Relaxed surfaces of Cs2Mg25H52 (C2/m)

Miller indices refer to the conventional cell with roughly a = 6.3 Å, b = 6.3 Å, c = 43.4 Å, beta = 92.5°. A slab's termination, or an adsorbate's site, needn't be the most stable one. Unless it was free, the lattice is the bulk crystal's, which may come from another functional.

A (001) slab (2 Cs, 52 H and 25 Mg atoms), relaxed in r2SCAN+rVV10:
79
Lattice="4.4705 0 0 -0.0135 4.4705 0 0 0 56.8132" pbc="T T F"
Cs 2.668 1.797 8.177
H 0.463 3.995 8.546
H 2.315 0.306 10.438
H 4.158 2.154 10.438
Mg 0.69 3.769 10.498
Mg 3.101 1.366 11.893
H 1.742 2.72 11.877
H 4.46 0.011 12.032
H 2.257 0.467 13.416
H 3.996 2.212 13.416
Mg 0.915 3.545 13.448
Mg 3.149 1.318 14.915
H 1.781 2.681 14.936
H 0.028 4.429 14.931
H 2.275 0.449 16.421
H 4.015 2.194 16.421
Mg 0.901 3.558 16.431
Mg 3.144 1.323 17.919
H 1.778 2.684 17.924
H 0.025 4.432 17.924
H 2.273 0.45 19.419
H 4.014 2.196 19.419
Mg 0.902 3.558 19.422
Mg 3.144 1.323 20.917
H 1.778 2.684 20.919
H 0.025 4.432 20.918
H 2.273 0.45 22.415
H 4.014 2.196 22.415
Mg 0.902 3.558 22.416
Mg 3.143 1.323 23.913
H 1.778 2.685 23.914
H 0.025 4.432 23.914
H 2.273 0.45 25.411
H 4.014 2.197 25.411
Mg 0.901 3.559 25.411
Mg 3.143 1.324 26.909
H 1.777 2.685 26.909
H 0.025 4.432 26.909
H 2.272 0.451 28.407
H 4.013 2.197 28.407
Mg 0.901 3.559 28.407
Mg 3.143 1.324 29.904
H 1.777 2.686 29.904
H 0.024 4.433 29.904
H 2.272 0.451 31.402
H 4.013 2.197 31.402
Mg 0.9 3.559 31.402
Mg 3.142 1.324 32.9
H 1.776 2.686 32.9
H 0.024 4.433 32.899
H 2.272 0.451 34.398
H 4.013 2.198 34.398
Mg 0.9 3.56 34.397
Mg 3.142 1.325 35.896
H 1.776 2.686 35.895
H 0.024 4.434 35.895
H 2.271 0.452 37.394
H 4.012 2.198 37.394
Mg 0.9 3.56 37.391
Mg 3.142 1.325 38.894
H 1.776 2.686 38.889
H 0.023 4.434 38.889
H 2.27 0.453 40.393
H 4.011 2.199 40.393
Mg 0.9 3.56 40.383
Mg 3.137 1.33 41.898
H 1.774 2.689 41.882
H 0.02 4.437 41.878
H 2.289 0.436 43.397
H 4.028 2.18 43.397
Mg 0.887 3.573 43.365
H 1.826 2.637 44.781
Mg 3.185 1.282 44.92
H 0.06 4.397 44.936
Mg 1.112 3.349 46.316
H 2.128 0.493 46.375
H 3.97 2.341 46.375
H 1.338 3.123 48.267
Cs 3.617 0.851 48.636

A (010) slab (8 Cs, 208 H and 100 Mg atoms), relaxed in r2SCAN+rVV10:
316
Lattice="6.3318 0 0 1.8748 43.3211 0 0 0 28.4754" pbc="T T F"
H 3.416 14.681 7.969
H 4.79 28.64 7.969
H 3.166 0 8.132
H 3.195 2.97 8.133
H 3.225 5.935 8.135
H 3.262 8.889 8.136
H 3.323 11.815 8.118
H 4.884 31.506 8.118
H 4.945 34.432 8.136
H 4.982 37.386 8.135
H 5.012 40.352 8.133
H 3.714 17.853 8.6
H 4.493 25.468 8.6
Mg 3.173 16.113 9.03
H 1.297 16.299 9.041
H 6.91 27.022 9.041
Mg 5.034 27.208 9.03
Mg 3.18 1.485 9.236
Mg 3.208 4.452 9.239
Mg 3.236 7.414 9.245
Mg 3.265 10.362 9.249
Mg 3.304 13.279 9.224
Mg 4.903 30.042 9.224
Mg 4.942 32.96 9.249
Mg 4.97 35.907 9.245
Mg 4.999 38.869 9.239
Mg 5.027 41.836 9.236
H 1.313 13.361 9.312
H 6.894 29.96 9.312
H 1.205 1.484 9.391
H 5.155 1.489 9.391
H 1.233 4.457 9.392
H 5.183 4.462 9.396
H 1.26 7.43 9.393
H 5.211 7.434 9.407
H 1.286 10.401 9.383
H 5.237 10.406 9.431
Cs 2.225 20.029 9.375
Cs 5.982 23.292 9.375
H 2.97 32.915 9.431
H 6.921 32.92 9.383
H 2.996 35.887 9.407
H 6.947 35.891 9.393
H 3.024 38.859 9.396
H 6.974 38.864 9.392
H 3.052 41.832 9.391
H 7.002 41.837 9.391
H 5.259 13.382 9.459
H 5.547 19.859 9.538
H 2.66 23.462 9.538
H 2.948 29.939 9.459
Mg 6.498 14.921 9.648
H 5.096 16.166 9.611
H 3.111 27.155 9.611
Mg 1.708 28.4 9.648
Mg 0 0 9.661
Mg 6.36 2.974 9.662
Mg 6.388 5.947 9.666
Mg 6.416 8.923 9.672
Mg 6.444 11.906 9.675
Mg 1.763 31.415 9.675
Mg 1.79 34.398 9.672
Mg 1.818 37.374 9.666
Mg 1.847 40.347 9.662
Mg 5.167 18.029 9.923
Mg 3.039 25.292 9.923
H 3.166 0 10.634
H 3.193 2.973 10.635
H 3.218 5.945 10.639
H 3.238 8.913 10.644
H 3.243 11.876 10.639
H 3.126 14.85 10.562
H 5.08 28.471 10.562
H 4.964 31.445 10.639
H 4.968 34.408 10.644
H 4.988 37.376 10.639
H 5.014 40.348 10.635
H 3.766 18.414 11.131
H 4.44 24.907 11.131
H 6.508 17.873 11.269
H 1.699 25.448 11.269
H 0 0 11.51
H 6.36 2.98 11.511
H 6.389 5.962 11.515
H 6.419 8.948 11.521
H 6.457 11.942 11.526
H 6.501 14.916 11.501
H 1.705 28.405 11.501
H 1.749 31.379 11.526
H 1.787 34.373 11.521
H 1.818 37.359 11.515
H 1.847 40.341 11.511
Mg 3.166 0 12.534
Mg 3.194 2.982 12.535
Mg 3.221 5.965 12.538
Mg 3.246 8.953 12.543
Mg 3.263 11.947 12.54
Mg 3.278 14.946 12.516
Mg 4.929 28.375 12.516
Mg 4.943 31.374 12.54
Mg 4.961 34.368 12.543
Mg 4.986 37.356 12.538
Mg 5.013 40.34 12.535
H 1.934 1.495 12.649
H 4.425 1.486 12.649
H 4.453 4.467 12.65
H 4.518 13.451 12.619
H 1.982 16.415 12.561
H 4.466 16.459 12.605
H 3.741 26.862 12.605
H 6.224 26.906 12.561
H 3.688 29.87 12.619
H 3.754 38.854 12.65
H 3.781 41.835 12.649
H 6.272 41.826 12.649
H 1.962 4.476 12.651
H 1.989 7.46 12.656
H 4.479 7.453 12.652
H 2.014 10.449 12.663
H 4.503 10.447 12.651
H 2.037 13.449 12.663
Mg 6.379 16.498 12.671
Mg 2.947 17.967 12.742
Cs 5.642 20.277 12.659
Cs 2.565 23.044 12.659
Mg 5.259 25.354 12.742
Mg 1.828 26.823 12.671
H 6.169 29.872 12.663
H 3.704 32.874 12.651
H 6.192 32.872 12.663
H 3.727 35.868 12.652
H 6.217 35.861 12.656
H 6.245 38.845 12.651
Mg 6.346 1.491 12.787
Mg 6.373 4.473 12.788
Mg 6.4 7.461 12.79
Mg 6.425 10.459 12.791
Mg 6.446 13.474 12.795
H 2.38 19.856 12.782
H 5.827 23.465 12.782
Mg 1.761 29.847 12.795
Mg 1.782 32.862 12.791
Mg 1.806 35.86 12.79
Mg 1.833 38.848 12.788
Mg 1.861 41.83 12.787
H 6.628 17.96 13.938
H 1.578 25.361 13.938
H 0 0 13.978
H 6.36 2.981 13.978
H 6.387 5.965 13.978
H 6.413 8.957 13.977
H 6.435 11.963 13.979
H 6.426 15.005 13.966
H 1.78 28.316 13.966
H 1.772 31.358 13.979
H 1.794 34.364 13.977
H 1.82 37.356 13.978
H 1.847 40.34 13.978
H 3.166 0 14.497
H 3.194 2.981 14.497
H 3.221 5.965 14.498
H 3.247 8.957 14.499
H 3.269 11.963 14.496
H 3.26 15.005 14.51
H 3.463 17.96 14.537
H 4.744 25.361 14.537
H 4.946 28.316 14.51
H 4.937 31.358 14.496
H 4.96 34.364 14.499
H 4.986 37.356 14.498
H 5.013 40.34 14.497
Mg 3.18 1.491 15.689
Mg 3.208 4.473 15.688
Mg 3.235 7.461 15.686
Mg 3.259 10.459 15.684
Mg 3.28 13.474 15.68
Mg 6.113 17.967 15.733
H 5.546 19.856 15.694
H 2.661 23.465 15.694
Mg 2.093 25.354 15.733
Mg 4.927 29.847 15.68
Mg 4.948 32.862 15.684
Mg 4.972 35.86 15.686
Mg 4.999 38.848 15.688
Mg 5.027 41.83 15.689
H 1.259 1.486 15.827
H 5.1 1.495 15.827
H 1.287 4.467 15.826
H 5.128 4.476 15.825
H 1.313 7.453 15.823
H 5.155 7.46 15.819
H 1.337 10.447 15.824
H 5.18 10.449 15.812
H 5.203 13.449 15.813
Mg 3.213 16.498 15.804
Cs 2.476 20.277 15.817
Cs 5.73 23.044 15.817
Mg 4.994 26.823 15.804
H 3.003 29.872 15.813
H 3.026 32.872 15.812
H 6.87 32.874 15.824
H 3.051 35.861 15.819
H 6.893 35.868 15.823
H 3.079 38.845 15.825
H 6.92 38.854 15.826
H 3.106 41.826 15.827
H 6.947 41.835 15.827
Mg 0 0 15.941
Mg 6.36 2.982 15.94
Mg 6.387 5.965 15.937
Mg 6.412 8.953 15.932
Mg 6.429 11.947 15.936
H 1.352 13.451 15.856
H 5.148 16.415 15.915
H 1.3 16.459 15.87
H 3.058 26.906 15.915
H 6.907 26.862 15.87
H 6.854 29.87 15.856
Mg 1.777 31.374 15.936
Mg 1.795 34.368 15.932
Mg 1.82 37.356 15.937
Mg 1.847 40.34 15.94
Mg 6.444 14.946 15.959
Mg 1.763 28.375 15.959
H 3.291 11.942 16.949
H 4.915 31.379 16.949
H 3.166 0 16.965
H 3.194 2.98 16.964
H 3.223 5.962 16.961
H 3.253 8.948 16.955
H 3.335 14.916 16.974
H 4.871 28.405 16.974
H 4.953 34.373 16.955
H 4.984 37.359 16.961
H 5.012 40.341 16.964
H 3.342 17.873 17.206
H 4.865 25.448 17.206
H 6.932 18.414 17.344
H 1.274 24.907 17.344
H 0 0 17.841
H 6.359 2.973 17.84
H 6.384 5.945 17.837
H 6.404 8.913 17.831
H 6.409 11.876 17.837
H 1.798 31.445 17.837
H 1.803 34.408 17.831
H 1.822 37.376 17.837
H 1.848 40.348 17.84
H 6.292 14.85 17.914
H 1.914 28.471 17.914
Mg 2.001 18.029 18.553
Mg 6.205 25.292 18.553
Mg 3.166 0 18.815
Mg 3.194 2.974 18.814
Mg 3.222 5.947 18.809
Mg 3.251 8.923 18.803
Mg 3.278 11.906 18.8
Mg 3.332 14.921 18.828
Mg 4.874 28.4 18.828
Mg 4.928 31.415 18.8
Mg 4.956 34.398 18.803
Mg 4.984 37.374 18.809
Mg 5.013 40.347 18.814
H 1.93 16.166 18.865
H 2.381 19.859 18.937
H 5.825 23.462 18.937
H 6.277 27.155 18.865
H 2.071 10.406 19.045
H 2.093 13.382 19.016
H 6.114 29.939 19.016
H 6.136 32.915 19.045
H 1.989 1.489 19.084
H 4.371 1.484 19.085
H 2.017 4.462 19.08
H 4.398 4.457 19.083
H 2.045 7.434 19.068
H 4.426 7.43 19.082
H 4.452 10.401 19.092
Cs 5.391 20.029 19.101
Cs 2.816 23.292 19.101
H 3.755 32.92 19.092
H 3.781 35.891 19.082
H 6.162 35.887 19.068
H 3.808 38.864 19.083
H 6.19 38.859 19.08
H 3.836 41.837 19.085
H 6.217 41.832 19.084
Mg 6.346 1.485 19.239
Mg 6.374 4.452 19.236
Mg 6.402 7.414 19.231
Mg 6.43 10.362 19.227
H 4.478 13.361 19.163
H 3.728 29.96 19.163
Mg 1.776 32.96 19.227
Mg 1.804 35.907 19.231
Mg 1.833 38.869 19.236
Mg 1.861 41.836 19.239
Mg 6.469 13.279 19.251
Mg 1.737 30.042 19.251
Mg 6.339 16.113 19.445
H 4.463 16.299 19.435
H 3.744 27.022 19.435
Mg 1.868 27.208 19.445
H 6.879 17.853 19.875
H 1.327 25.468 19.875
H 0 0 20.343
H 6.36 2.97 20.343
H 6.391 5.935 20.341
H 6.428 8.889 20.34
H 1.779 34.432 20.34
H 1.816 37.386 20.341
H 1.846 40.352 20.343
H 6.489 11.815 20.358
H 1.718 31.506 20.358
H 6.582 14.681 20.506
H 1.624 28.64 20.506

A (110) slab (6 Cs, 156 H and 75 Mg atoms), relaxed in r2SCAN+rVV10 with the first 102 atoms held:
237
Lattice="4.4705 0 0 1.3277 43.3413 0 0 0 30.3586" pbc="T T F"
H 2.667 35.625 12.448
H 2.667 38.618 12.539
Mg 1.984 17.687 12.581
H 2.667 41.613 12.631
H 1.339 1.266 12.723
H 4.745 25.13 12.658
H 4.921 28.111 12.689
H 1.339 4.26 12.814
H 4.9 31.113 12.8
H 1.338 7.254 12.906
H 1.732 19.626 12.891
Cs 1.826 22.877 12.897
H 4.901 34.111 12.89
H 1.338 10.246 12.997
H 4.901 37.106 12.982
H 1.341 13.239 13.086
H 4.901 40.1 13.073
H 1.283 16.125 13.232
H 4.901 43.095 13.165
H 3.573 2.748 13.256
H 3.573 5.743 13.348
H 3.573 8.738 13.44
H 3.574 11.735 13.53
Mg 1.349 26.562 13.485
H 3.555 14.738 13.643
H 3.616 17.721 13.558
Mg 1.296 29.582 13.63
Mg 1.301 32.584 13.717
Mg 1.301 35.581 13.809
Mg 1.301 38.576 13.9
Mg 1.301 41.571 13.992
Mg 4.443 1.224 14.083
Mg 4.443 4.219 14.175
Mg 4.443 7.214 14.267
Mg 4.443 10.211 14.358
Mg 4.448 13.213 14.445
H 2.19 28.057 14.432
H 2.128 25.074 14.517
H 2.17 31.06 14.545
Mg 4.395 16.233 14.59
H 2.172 34.057 14.636
H 2.172 37.052 14.727
H 4.461 26.67 14.843
H 2.172 40.047 14.819
H 2.171 43.042 14.911
H 0.844 2.695 15.002
H 4.404 29.557 14.989
H 0.843 5.689 15.094
H 4.406 32.549 15.078
H 0.843 8.685 15.185
Cs 3.918 19.918 15.179
H 4.012 23.169 15.184
H 4.406 35.541 15.17
H 0.844 11.682 15.275
H 4.406 38.535 15.261
H 3.078 1.183 15.444
H 0.823 14.685 15.387
H 1 17.665 15.417
H 4.406 41.53 15.353
H 3.078 4.177 15.536
Mg 3.761 25.108 15.494
H 3.078 7.171 15.627
H 3.078 10.163 15.719
H 3.081 13.15 15.807
Mg 3.516 28.048 15.829
H 3.038 16.208 15.943
Mg 3.53 31.029 15.905
Mg 3.53 34.019 15.997
Mg 3.53 37.012 16.089
Mg 3.529 40.006 16.18
Mg 3.529 43 16.272
Mg 2.201 2.653 16.363
Mg 2.201 5.647 16.455
Mg 2.201 8.64 16.546
Mg 2.201 11.63 16.638
H 2.693 26.451 16.601
Mg 2.215 14.611 16.715
H 2.65 29.508 16.737
H 2.653 32.495 16.825
H 2.653 35.488 16.916
Mg 1.97 17.55 17.049
H 2.653 38.482 17.008
H 4.731 24.994 17.127
H 2.653 41.476 17.099
H 1.325 1.129 17.191
H 4.907 27.974 17.157
H 1.325 4.123 17.283
H 4.887 30.977 17.268
H 1.325 7.117 17.374
H 1.718 19.49 17.36
Cs 1.813 22.741 17.365
H 4.888 33.974 17.358
H 4.887 36.969 17.45
H 1.325 10.11 17.466
H 4.887 39.964 17.541
H 1.327 13.102 17.555
H 4.887 42.958 17.633
H 3.559 2.612 17.725
H 1.27 15.989 17.7
H 3.559 5.606 17.816
H 3.559 8.601 17.908
Mg 1.335 26.425 17.954
Cs 3.127 23.918 7.578
H 0.889 25.626 7.661
H 5.136 28.443 8.083
H 5.116 31.37 8.197
H 5.108 34.326 8.292
H 5.108 37.295 8.385
H 5.105 40.271 8.479
H 5.105 43.254 8.571
H 3.777 2.897 8.662
H 3.778 5.882 8.753
H 3.779 8.865 8.845
H 3.786 11.839 8.934
H 3.751 14.795 9.049
H 3.89 17.721 8.956
Mg 1.322 26.911 8.952
Mg 1.225 29.861 9.138
Mg 1.215 32.813 9.226
Mg 1.21 35.778 9.315
Mg 1.207 38.752 9.407
Mg 5.676 41.734 9.498
Mg 4.348 1.378 9.589
Mg 4.348 4.364 9.681
H 2.427 25.517 9.725
Mg 4.349 7.35 9.773
Mg 4.352 10.333 9.866
H 2.344 28.348 9.867
Mg 4.36 13.313 9.956
Mg 4.369 16.31 10.012
H 2.299 31.284 9.999
H 2.291 34.245 10.09
H 2.284 37.218 10.186
H 2.281 40.199 10.278
H 4.582 26.85 10.391
H 2.28 43.185 10.369
H 0.952 2.831 10.461
H 0.953 5.818 10.552
H 0.954 8.802 10.644
Cs 3.876 19.835 10.59
H 3.991 23.437 10.617
H 4.483 29.763 10.566
H 0.964 11.782 10.732
H 4.466 32.724 10.652
H 4.46 35.701 10.741
H 0.975 14.765 10.805
H 4.455 38.683 10.832
H 4.455 41.671 10.923
H 3.126 1.32 11.015
H 1.082 17.726 10.96
Mg 3.759 25.311 11.042
H 3.127 4.31 11.106
H 3.128 7.299 11.199
H 3.132 10.284 11.294
Mg 3.552 28.236 11.336
H 3.154 13.254 11.395
Mg 3.538 31.203 11.446
H 3.138 16.304 11.492
Mg 3.538 34.178 11.533
Mg 3.532 37.16 11.627
Mg 3.532 40.151 11.717
Mg 3.532 43.143 11.807
Mg 2.204 2.796 11.898
Mg 2.204 5.789 11.99
Mg 2.205 8.782 12.081
H 2.687 26.616 12.071
Mg 2.205 11.771 12.176
Mg 2.24 14.756 12.224
H 2.665 29.669 12.254
H 2.664 32.655 12.351
H 3.555 11.562 18.011
H 3.53 14.55 18.122
Mg 1.273 29.442 18.096
H 3.518 17.57 18.181
Mg 1.281 32.447 18.184
Mg 1.283 35.444 18.275
Mg 1.284 38.439 18.366
Mg 4.427 1.085 18.547
Mg 1.284 41.433 18.457
Mg 4.427 4.076 18.637
Mg 4.426 7.064 18.726
Mg 4.43 10.044 18.823
Mg 4.416 13.026 18.917
H 2.132 25.032 18.901
H 2.204 27.941 18.901
Mg 4.34 16.041 19.046
H 2.197 30.926 18.981
H 2.203 33.921 19.068
H 2.205 36.915 19.158
H 2.206 39.907 19.248
H 4.512 26.597 19.32
H 2.206 42.898 19.339
H 0.879 2.545 19.429
H 0.88 5.53 19.519
H 4.495 29.444 19.541
H 0.882 8.507 19.613
H 4.496 32.413 19.621
H 0.871 11.484 19.718
H 4.5 35.401 19.711
H 4.154 23.282 19.768
H 4.502 38.39 19.803
H 0.819 14.45 19.859
Mg 3.642 25.045 19.922
H 4.502 41.379 19.894
H 3.175 1.023 19.985
H 3.176 4.005 20.076
H 0.824 17.298 20.053
Cs 4.561 20.025 20.086
H 3.178 6.977 20.167
H 3.179 9.935 20.265
Mg 3.438 27.921 20.317
H 3.151 12.876 20.369
Mg 3.418 30.895 20.406
H 3.122 15.748 20.5
Mg 3.426 33.882 20.493
Mg 3.427 36.87 20.585
Mg 3.427 39.858 20.676
Mg 3.427 42.842 20.766
Mg 2.099 2.48 20.856
Mg 2.1 5.449 20.946
Mg 2.102 8.405 21.039
Mg 2.096 11.338 21.135
H 3.092 26.275 21.244
Mg 2.044 14.234 21.26
H 2.85 29.363 21.347
Mg 2.077 17.063 21.355
H 2.852 32.358 21.424
H 2.855 35.345 21.509
H 2.854 38.333 21.6
H 2.567 18.751 21.669
H 2.853 41.318 21.691
H 1.525 0.958 21.782
H 1.524 3.931 21.874
H 1.525 6.891 21.969
H 1.52 9.833 22.069
H 1.497 12.74 22.2
H 1.518 15.661 22.395

A (11-1) slab (6 Cs, 156 H and 75 Mg atoms), relaxed in r2SCAN+rVV10 with the first 126 atoms held:
237
Lattice="4.4705 0 0 1.3142 43.4352 0 0 0 31.8849" pbc="T T F"
Mg 2.215 3.474 12.531
H 1.283 16.876 12.489
H 2.19 28.868 12.455
H 1.341 13.99 12.641
H 3.616 18.497 12.649
H 4.406 33.402 12.635
Mg 2.215 0.486 12.748
H 2.128 25.909 12.847
H 1.338 11.004 12.86
H 4.404 30.417 12.855
H 3.555 15.538 13.04
H 4.461 27.531 13.007
Mg 3.529 40.933 12.965
H 1.338 8.018 13.077
H 3.574 12.54 13.237
Mg 3.53 37.946 13.182
H 1.339 5.031 13.294
Mg 3.53 34.959 13.399
H 1.339 2.043 13.511
H 3.573 9.549 13.455
Mg 3.53 31.976 13.615
H 3.573 6.561 13.672
H 4.012 24.083 13.706
H 2.653 42.49 13.728
Mg 4.395 17.123 13.828
Mg 3.761 26.044 13.815
Mg 3.516 29.003 13.845
H 3.573 3.572 13.889
H 2.653 39.503 13.945
Mg 4.448 14.105 13.995
Cs 3.918 20.849 14.035
H 3.573 0.584 14.106
Mg 4.443 11.109 14.218
H 2.653 36.515 14.162
H 4.887 41.032 14.323
Mg 4.443 8.119 14.435
H 2.653 33.529 14.378
H 1 18.632 14.504
H 4.887 38.044 14.54
H 2.65 30.549 14.598
Mg 4.443 5.13 14.652
H 0.823 15.665 14.78
H 2.693 27.493 14.777
H 4.888 35.055 14.757
Mg 4.443 2.142 14.869
H 0.844 12.666 14.978
H 4.887 32.064 14.976
Mg 5.758 42.589 15.086
H 0.843 9.676 15.197
H 3.038 17.237 15.177
H 4.907 29.066 15.174
Mg 1.288 39.601 15.303
H 0.843 6.687 15.414
H 3.081 14.182 15.356
H 4.731 26.098 15.451
Mg 1.288 36.612 15.52
H 0.844 3.699 15.631
H 3.078 11.202 15.576
Mg 1.288 33.622 15.737
H 0.844 0.711 15.848
H 3.078 8.215 15.793
Cs 1.813 23.882 15.919
H 3.078 5.228 16.01
Mg 1.283 30.626 15.959
Mg 2.215 15.728 16.109
Mg 1.97 18.686 16.139
Mg 1.335 27.607 16.126
H 2.158 41.158 16.065
H 3.078 2.24 16.227
H 1.718 20.647 16.248
Mg 2.201 12.755 16.34
H 2.158 38.17 16.282
H 4.392 42.688 16.444
H 2.158 35.181 16.499
Mg 2.201 9.771 16.556
H 2.157 32.191 16.717
H 4.392 39.7 16.66
Mg 2.201 6.785 16.773
H 1.27 17.2 16.947
H 2.176 29.192 16.914
H 4.392 36.713 16.877
Mg 2.201 3.797 16.99
H 1.327 14.314 17.1
H 3.602 18.821 17.107
H 4.393 33.726 17.094
Mg 2.202 0.81 17.207
H 1.325 11.328 17.319
H 2.115 26.233 17.306
H 4.39 30.741 17.313
Mg 3.516 41.257 17.423
H 1.325 8.342 17.536
H 3.541 15.862 17.499
H 4.448 27.854 17.466
Mg 3.516 38.27 17.64
H 3.561 12.864 17.696
H 1.325 5.355 17.753
H 3.559 9.873 17.914
Mg 3.516 35.283 17.857
H 1.325 2.367 17.969
H 3.559 6.885 18.131
Mg 3.517 32.3 18.073
H 3.999 24.407 18.165
H 2.64 42.814 18.186
H 3.559 3.896 18.348
Mg 4.382 17.447 18.287
Mg 3.747 26.368 18.274
Mg 3.502 29.327 18.304
H 2.64 39.827 18.403
Mg 4.435 14.428 18.454
Cs 3.905 21.173 18.494
H 3.559 0.908 18.565
H 2.64 36.839 18.62
Mg 4.43 11.433 18.677
H 2.64 33.853 18.837
H 4.874 41.356 18.782
Mg 4.43 8.442 18.893
H 0.986 18.956 18.962
H 4.874 38.367 18.999
Mg 4.43 5.454 19.111
H 2.636 30.873 19.057
H 0.81 15.989 19.239
H 2.679 27.817 19.236
H 4.874 35.379 19.216
Mg 4.43 2.466 19.327
H 0.831 12.99 19.437
H 4.873 32.388 19.435
H 3.834 17.877 8.048
H 3.735 15.039 8.473
H 3.778 12.117 8.663
H 3.772 9.164 8.878
H 3.776 6.196 9.091
Cs 4.034 20.196 9.192
H 3.781 3.221 9.307
Mg 4.365 16.633 9.261
H 3.785 0.242 9.522
Mg 4.359 13.678 9.527
Mg 4.351 10.724 9.741
H 5.101 40.694 9.736
Mg 4.348 7.758 9.953
H 1.058 18.118 10.023
H 5.102 37.711 9.95
Mg 4.353 4.784 10.167
H 0.973 15.219 10.217
H 5.107 34.727 10.157
Mg 4.358 1.804 10.382
H 5.101 31.741 10.373
H 0.964 12.267 10.454
H 5.176 28.763 10.54
Mg 5.673 42.257 10.598
H 0.956 9.307 10.668
H 3.143 16.826 10.737
H 5.053 25.809 10.736
Mg 1.203 39.273 10.814
H 0.956 6.337 10.883
H 3.156 13.808 10.968
Cs 2.661 23.898 11.037
Mg 1.202 36.288 11.029
H 0.961 3.36 11.098
H 3.136 10.852 11.169
Mg 1.195 33.305 11.244
H 0.963 0.377 11.313
H 3.131 7.878 11.38
H 1.843 20.344 11.507
Mg 1.193 30.323 11.468
H 2.277 40.829 11.529
H 3.134 4.901 11.592
Mg 2.23 15.386 11.633
Mg 2.042 18.313 11.592
Mg 1.226 27.332 11.66
H 2.276 37.843 11.746
H 3.137 1.916 11.806
Mg 2.205 12.422 11.885
H 2.263 34.858 11.969
H 4.451 42.366 12.021
Mg 2.205 9.443 12.099
H 2.251 31.87 12.189
H 4.45 39.379 12.236
Mg 2.204 6.458 12.317
H 4.444 36.392 12.446
Mg 5.741 42.91 19.54
H 0.874 9.995 19.628
H 4.907 29.44 19.606
H 0.88 7.008 19.84
H 3.161 17.473 19.802
Mg 1.27 39.923 19.758
H 3.149 14.476 19.896
H 4.778 26.425 19.879
Mg 1.27 36.936 19.975
H 0.881 4.022 20.055
H 3.166 11.503 20.111
Mg 1.265 33.95 20.191
H 0.88 1.035 20.268
H 3.178 8.53 20.333
Mg 1.264 30.968 20.42
H 3.179 5.551 20.548
Mg 1.948 18.777 20.543
Mg 1.285 27.952 20.546
H 2.193 41.486 20.483
Mg 2.055 15.901 20.643
H 2.193 38.503 20.698
H 3.178 2.57 20.763
Mg 2.09 12.98 20.835
H 2.413 20.476 20.875
H 2.191 35.523 20.915
H 4.49 43.024 20.976
Mg 2.098 10.033 21.051
Cs 1.731 24.165 21.132
H 2.186 32.554 21.137
H 4.489 40.046 21.191
Mg 2.101 7.071 21.265
H 2.168 29.589 21.376
H 4.488 37.073 21.406
Mg 2.101 4.1 21.48
H 1.388 17.405 21.589
H 4.483 34.11 21.623
Mg 2.1 1.126 21.694
H 1.514 14.512 21.736
H 2.086 26.8 21.784
H 4.478 31.181 21.849
H 1.521 11.58 21.922
H 4.452 28.35 21.89
Mg 3.413 41.587 21.908
H 1.523 8.624 22.13
Mg 3.412 38.616 22.123
H 1.526 5.658 22.342
Mg 3.411 35.652 22.338
H 1.525 2.686 22.555
Mg 3.4 32.703 22.559
Mg 3.606 26.947 22.792
Mg 3.414 29.783 22.768
H 2.839 43.148 22.769
H 4.106 25.218 22.867
H 2.837 40.176 22.984
H 2.836 37.211 23.2
H 2.832 34.259 23.425
H 2.812 31.312 23.65
H 3.119 28.328 23.947
